Relaxed structures from a DFT study of the etch step (*Si)2SiF2 → the surface without it + SiF2(g) (SiF2 leaving; once the site has reacted with 1 F2) on Si0.5Ge0.5(100)-(2×1), with one F on each dimer atom

They can include metastable forms, forms that only their symmetry keeps from distorting, and reference structures, such as a clean host or a free molecule. Many lattices were held, and may come from another functional. Learned potentials proposed many of the starting structures, and made any amorphous part.

A slab (8 F, 28 Ge, 16 H and 27 Si atoms), relaxed in r2SCAN+rVV10 with the first 32 atoms held:
79
Lattice="11.0667 0 0 0 11.0667 0 0 0 22.5" pbc="T T F"
H 3.598 0.842 6.015
H 9.121 0.841 6.005
H 4.704 1.916 6.021
H 10.257 1.954 6.036
H 0.807 3.582 6.037
H 6.372 3.599 6.016
H 1.93 4.685 6.029
H 7.483 4.721 6.046
H 9.133 6.326 6.044
H 3.584 6.371 6
H 4.724 7.489 6.036
H 10.237 7.505 6.044
H 0.831 9.102 6.049
H 6.342 9.119 6.042
H 1.928 10.234 6.016
H 7.467 10.225 6.018
Ge 2.767 0 6.959
Ge 8.3 0 6.959
Si 0 2.767 6.959
Ge 5.533 2.767 6.959
Ge 2.767 5.533 6.959
Si 8.3 5.533 6.959
Si 0 8.3 6.959
Si 5.533 8.3 6.959
Si 1.383 1.383 8.343
Ge 6.917 1.383 8.343
Si 4.15 4.15 8.343
Ge 9.683 4.15 8.343
Si 1.383 6.917 8.343
Si 6.917 6.917 8.343
Ge 4.15 9.683 8.343
Ge 9.683 9.683 8.343
Si 2.726 2.792 9.671
Si 0.049 5.516 9.727
Ge 5.545 5.522 9.726
Ge 2.775 8.257 9.722
Si 8.277 8.295 9.684
Si 5.538 11.056 9.741
Ge 11.053 0.056 9.765
Ge 8.3 2.774 9.784
Ge 4.084 1.384 11.046
Ge 9.671 6.923 11.039
Si 1.417 9.68 11.005
Si 1.359 4.078 11.123
Si 6.922 4.179 11.122
Ge 6.949 9.669 11.149
Si 9.673 1.438 11.196
Ge 4.176 6.902 11.212
Ge 5.504 2.781 12.444
Si 8.278 5.575 12.431
Ge 0.027 8.398 12.405
Si 2.686 11.015 12.399
Ge 8.365 0.023 12.635
Si 0.007 2.724 12.581
Ge 2.734 5.433 12.563
Si 5.595 8.3 12.587
Si 1.109 0.99 13.838
Si 4.174 9.772 13.752
Ge 9.659 4.237 13.899
Ge 1.293 6.895 13.863
Si 7.026 6.944 13.909
Si 10.092 9.976 13.907
Ge 6.821 1.403 13.99
Ge 4.127 4.054 14.029
Si 4.956 0.413 15.136
Ge 3.043 2.004 15.11
Ge 7.739 3.354 15.134
Ge 8.99 8.01 15.086
Ge 2.806 8.341 15.055
Si 6.028 5.136 15.18
Si 10.558 6.081 15.164
F 3.887 7.312 15.972
F 1.938 9.279 16.245
F 5.289 11.003 16.621
F 5.783 5.461 16.716
F 10.938 5.702 16.664
F 8.45 8.348 16.713
F 2.666 2.438 16.758
F 8.201 2.986 16.782

A slab (8 F, 28 Ge, 16 H and 27 Si atoms), relaxed in r2SCAN+rVV10 with the first 32 atoms held:
79
Lattice="11.0667 0 0 0 11.0667 0 0 0 22.5" pbc="T T F"
H 3.598 0.842 6.015
H 9.121 0.841 6.006
H 4.704 1.916 6.021
H 10.257 1.954 6.036
H 0.807 3.582 6.037
H 6.372 3.599 6.017
H 1.93 4.685 6.029
H 7.483 4.721 6.046
H 9.133 6.326 6.044
H 3.584 6.371 6
H 4.724 7.488 6.036
H 10.237 7.505 6.044
H 0.831 9.102 6.049
H 6.342 9.119 6.042
H 1.928 10.234 6.017
H 7.467 10.225 6.018
Ge 2.767 0 6.959
Ge 8.3 0 6.959
Si 0 2.767 6.959
Ge 5.533 2.767 6.959
Ge 2.767 5.533 6.959
Si 8.3 5.533 6.959
Si 0 8.3 6.959
Si 5.533 8.3 6.959
Si 1.383 1.383 8.343
Ge 6.917 1.383 8.343
Si 4.15 4.15 8.343
Ge 9.683 4.15 8.343
Si 1.383 6.917 8.343
Si 6.917 6.917 8.343
Ge 4.15 9.683 8.343
Ge 9.683 9.683 8.343
Si 2.726 2.793 9.673
Si 0.049 5.516 9.728
Ge 5.545 5.523 9.726
Ge 2.774 8.257 9.724
Si 8.277 8.294 9.685
Si 5.538 11.056 9.742
Ge 11.054 0.056 9.767
Ge 8.3 2.773 9.784
Ge 4.084 1.384 11.049
Ge 9.671 6.922 11.042
Si 1.416 9.68 11.009
Si 1.361 4.079 11.126
Si 6.922 4.178 11.122
Si 9.674 1.438 11.198
Ge 4.176 6.902 11.213
Ge 6.949 9.668 11.15
Ge 5.505 2.781 12.447
Si 8.278 5.571 12.432
Ge 0.028 8.396 12.412
Si 2.685 11.016 12.404
Ge 8.366 0.02 12.635
Si 0.009 2.724 12.585
Ge 2.734 5.436 12.57
Si 5.594 8.298 12.59
Si 1.11 0.992 13.845
Si 4.174 9.773 13.757
Ge 9.662 4.236 13.902
Ge 1.295 6.897 13.876
Si 7.023 6.937 13.911
Si 10.087 9.971 13.911
Ge 6.825 1.402 13.988
Ge 4.129 4.053 14.034
Si 4.963 0.412 15.138
Ge 3.048 2.003 15.114
Ge 7.742 3.35 15.137
Ge 8.98 8.006 15.085
Ge 2.818 8.336 15.068
Si 6.029 5.131 15.188
Si 10.554 6.082 15.168
F 3.924 7.285 15.933
F 1.985 9.243 16.303
F 5.3 11.002 16.622
F 5.791 5.449 16.726
F 10.926 5.703 16.67
F 8.44 8.341 16.713
F 2.676 2.434 16.764
F 8.206 2.971 16.781
